Relaxed crystal structures

Li6NiCl8 (Fm-3m), relaxed in r2SCAN+U:
{"group": "Fm-3m", "cell": {"a": 10.203}, "sites": [["Li", "24d", 0, 0.25, 0.25], ["Ni", "4a", 0, 0, 0], ["Cl", "8c", 0.25, 0.25, 0.25], ["Cl", "24e", 0.2377, 0, 0]]}

NiCl2 (R-3m), relaxed in r2SCAN+U:
{"group": "R-3m", "cell": {"a": 3.487, "c": 18.077}, "sites": [["Ni", "3a", 0, 0, 0], ["Cl", "6c", 0, 0, 0.2599]]}

NiCl2 (R-3m), relaxed in HSE06:
{"group": "R-3m", "cell": {"a": 3.493, "c": 19.888}, "sites": [["Ni", "3a", 0, 0, 0], ["Cl", "6c", 0, 0, 0.2671]]}

Na6NiCl8 (Fm-3m), relaxed in r2SCAN+U:
{"group": "Fm-3m", "cell": {"a": 11.102}, "sites": [["Na", "24d", 0, 0.25, 0.25], ["Ni", "4a", 0, 0, 0], ["Cl", "8c", 0.25, 0.25, 0.25], ["Cl", "24e", 0.2215, 0, 0]]}

NiPtCl6 (R-3), relaxed in r2SCAN+U:
{"group": "R-3", "cell": {"a": 5.956, "c": 16.23}, "sites": [["Ni", "3a", 0, 0, 0], ["Pt", "3b", 0, 0, 0.5], ["Cl", "18f", 0.3314, 0.3426, 0.0839]]}

NiZrCl6 (R-3), relaxed in r2SCAN+U:
{"group": "R-3", "cell": {"a": 6.183, "c": 16.833}, "sites": [["Ni", "3a", 0, 0, 0], ["Zr", "3b", 0, 0, 0.5], ["Cl", "18f", 0.3148, 0.3292, 0.0823]]}

NiHfCl6 (R-3), relaxed in r2SCAN+U:
{"group": "R-3", "cell": {"a": 6.16, "c": 16.759}, "sites": [["Ni", "3a", 0, 0, 0], ["Hf", "3b", 0, 0, 0.5], ["Cl", "18f", 0.316, 0.3313, 0.0827]]}

CeNiCl6 (R-3), relaxed in r2SCAN+U:
{"group": "R-3", "cell": {"a": 6.326, "c": 17.522}, "sites": [["Ni", "3a", 0, 0, 0], ["Ce", "3b", 0, 0, 0.5], ["Cl", "18f", 0.3105, 0.3158, 0.0792]]}

NiTiCl6 (R-3), relaxed in r2SCAN+U:
{"group": "R-3", "cell": {"a": 6.032, "c": 16.342}, "sites": [["Ni", "3a", 0, 0, 0], ["Ti", "3b", 0, 0, 0.5], ["Cl", "18f", 0.3203, 0.3396, 0.0843]]}

NiZrCl6 (Pnn2), relaxed in r2SCAN+U:
{"group": "Pnn2", "cell": {"a": 5.808, "b": 6.066, "c": 10.725}, "sites": [["Ni", "2a", 0, 0, 0.33], ["Zr", "2a", 0, 0, 0.6718], ["Cl", "4c", 0.2201, 0.8354, 0.4955], ["Cl", "4c", 0.2559, 0.32, 0.3284], ["Cl", "4c", 0.2655, 0.3241, 0.6708]]}

BeCl2 (I-42d), relaxed in r2SCAN+U:
{"group": "I-42d", "cell": {"a": 5.296, "c": 8.951}, "sites": [["Be", "4a", 0, 0, 0], ["Cl", "8d", 0.2016, 0.25, 0.125]]}

NiCl2 (Fd-3m), relaxed in r2SCAN+U:
{"group": "Fd-3m", "origin": 2, "cell": {"a": 9.919}, "sites": [["Ni", "16d", 0.5, 0.5, 0.5], ["Cl", "32e", 0.2568, 0.2568, 0.2568]]}

NiPuCl6 (R-3), relaxed in r2SCAN+U:
{"group": "R-3", "cell": {"a": 6.248, "c": 17.648}, "sites": [["Ni", "3a", 0, 0, 0], ["Pu", "3b", 0, 0, 0.5], ["Cl", "18f", 0.3137, 0.3206, 0.079]]}
